Relaxed structures: P21/c TaON(100) on Fm-3m MgS(100)

1 cell of TaON(100) on 2 of MgS(100), with [001] along [001]; the film is strained by +3.0% and +0.1% in the plane and −1.0% along its normal. The learned potential PET-MAD placed the film on the substrate, for up to three pairs of terminations. DFT then relaxed up to 6 Å on each side of the interface, with the rest of the substrate held and the rest of the film rigid, and the same atoms of each slab alone.

The interface (14 Mg, 16 N, 16 O, 14 S and 16 Ta atoms), relaxed in r2SCAN+rVV10:
76
Lattice="3.6629 3.6629 0 -3.6629 3.6629 0 0 0 50.4" pbc="T T F"
S -1.833 5.491 7.255
S 1.83 5.491 7.255
Mg -0.003 3.662 7.438
Mg 3.66 3.662 7.438
Mg 1.831 1.831 9.866
S -0.001 3.66 9.946
Mg 1.831 5.494 9.866
S -0.001 7.323 9.946
Mg 0 0 12.51
S -1.831 1.832 12.51
S 1.831 1.831 12.51
Mg 0 3.663 12.51
S 0 0 15.1
Mg -1.831 1.831 15.1
Mg 1.831 1.831 15.1
S 0 3.663 15.1
Mg 0 0 17.69
S -1.831 1.831 17.69
S 1.831 1.831 17.69
Mg 0 3.663 17.69
Mg 1.8 1.862 20.289
S -3.633 3.636 20.279
S -0.028 3.694 20.279
Mg 1.861 5.464 20.289
S -1.659 1.729 22.914
S 1.728 2.005 22.914
Mg -3.568 3.605 22.852
Mg -0.059 3.759 22.852
O -2.9 3.426 24.695
O -0.238 4.427 24.695
Ta -1.881 5.016 25.622
Ta 1.352 5.446 25.622
N -0.349 1.613 26.265
N 1.612 3.315 26.265
N -2.016 3.433 26.937
N -0.232 5.311 26.937
Ta -0.064 3.249 27.571
Ta 3.248 3.6 27.57
O 0.392 1.622 28.671
O 1.621 4.057 28.671
O -0.835 4.032 29.319
O 0.367 6.493 29.319
Ta -2.479 4.512 30.412
Ta 0.853 4.848 30.412
N -0.885 1.01 31.134
N 1.005 2.784 31.135
N -2.573 2.864 31.68
N -0.799 4.753 31.68
Ta -0.645 2.686 32.406
Ta 2.688 3.022 32.404
O -0.189 1.044 33.517
O 1.037 3.485 33.514
O -1.417 3.467 34.14
O -0.191 5.913 34.138
Ta -3.062 3.929 35.25
Ta 0.27 4.265 35.25
N 0.422 2.201 35.973
N 2.196 4.09 35.973
N -1.382 4.17 36.518
N 0.507 5.944 36.519
Ta -1.228 2.104 37.244
Ta 2.105 2.44 37.242
O 0.447 2.907 38.33
O 2.901 4.114 38.332
O -1.986 2.925 38.995
O -0.739 5.344 38.994
Ta -0.337 3.737 40.101
Ta 0.073 6.989 40.103
N -0.145 1.625 40.703
N 1.622 3.521 40.703
N -1.927 3.604 41.443
N -0.062 5.402 41.445
Ta 1.431 1.961 42.027
Ta 1.959 5.095 42.026
O -0.116 1.883 43.158
O 1.877 3.551 43.161

The strained slab of P21/c TaON(100) alone (16 N, 16 O and 16 Ta atoms), relaxed in r2SCAN+rVV10:
48
Lattice="3.6629 3.6629 0 -3.6629 3.6629 0 0 0 32" pbc="T T F"
O -2.276 3.434 6.684
O -0.228 5.05 6.683
Ta -1.757 5.031 7.807
Ta 1.369 5.568 7.807
N -0.303 1.589 8.393
N 1.59 3.359 8.393
N -1.987 3.457 9.138
N -0.205 5.338 9.138
Ta -0.028 3.241 9.738
Ta 3.242 3.635 9.738
O 0.395 1.634 10.839
O 1.635 4.058 10.838
O -0.811 4.055 11.492
O 0.393 6.515 11.493
Ta -2.461 4.527 12.585
Ta 0.871 4.863 12.585
N -0.867 1.025 13.307
N 1.023 2.8 13.308
N -2.556 2.879 13.853
N -0.781 4.768 13.853
Ta -0.627 2.702 14.579
Ta 2.706 3.038 14.577
O -0.171 1.059 15.69
O 1.055 3.5 15.687
O -1.4 3.483 16.313
O -0.173 5.928 16.311
Ta -3.044 3.944 17.424
Ta 0.288 4.28 17.424
N 0.44 2.217 18.146
N 2.213 4.105 18.146
N -1.364 4.185 18.692
N 0.525 5.959 18.692
Ta -1.21 2.119 19.417
Ta 2.123 2.455 19.415
O 0.465 2.922 20.503
O 2.919 4.13 20.505
O -1.968 2.941 21.168
O -0.721 5.359 21.167
Ta -0.319 3.752 22.274
Ta 0.09 7.004 22.276
N -0.128 1.641 22.876
N 1.64 3.536 22.876
N -1.909 3.619 23.616
N -0.044 5.417 23.618
Ta 1.448 1.977 24.2
Ta 1.977 5.11 24.2
O -0.098 1.899 25.332
O 1.895 3.566 25.334
